Relaxed crystal structures

Zr5Co2 (C2/c), relaxed in r2SCAN:
{"group": "C2/c", "cell": {"a": 15.144, "b": 5.86, "c": 6.254, "beta": 95.36}, "sites": [["Zr", "4e", 0, 0.0673, 0.25], ["Zr", "8f", 0.0949, 0.3945, 0.9232], ["Zr", "8f", 0.217, 0.0686, 0.3094], ["Co", "8f", 0.1091, 0.1995, 0.5703]]}

Lu2H3 (P42/mcm), relaxed in r2SCAN:
{"group": "P4_2/mcm", "cell": {"a": 5.038, "c": 4.945}, "sites": [["Lu", "4i", 0.2469, 0.2469, 0], ["H", "2b", 0, 0, 0.25], ["H", "4e", 0, 0.5, 0.25]]}

Mg3In5 (Cmmm), relaxed in r2SCAN:
{"group": "Cmmm", "cell": {"a": 9.132, "b": 8.971, "c": 4.585}, "sites": [["Mg", "2a", 0, 0, 0], ["Mg", "4h", 0.2587, 0, 0.5], ["In", "2b", 0.5, 0, 0], ["In", "4e", 0.25, 0.25, 0], ["In", "4j", 0, 0.236, 0.5]]}
